Relaxed crystal structures

GdPt (Pnma), relaxed in BEEF-vdW:
{"group": "Pnma", "cell": {"a": 7.221, "b": 4.574, "c": 5.697}, "sites": [["Gd", "4c", 0.1828, 0.25, 0.1434], ["Pt", "4c", 0.0448, 0.25, 0.6582]]}
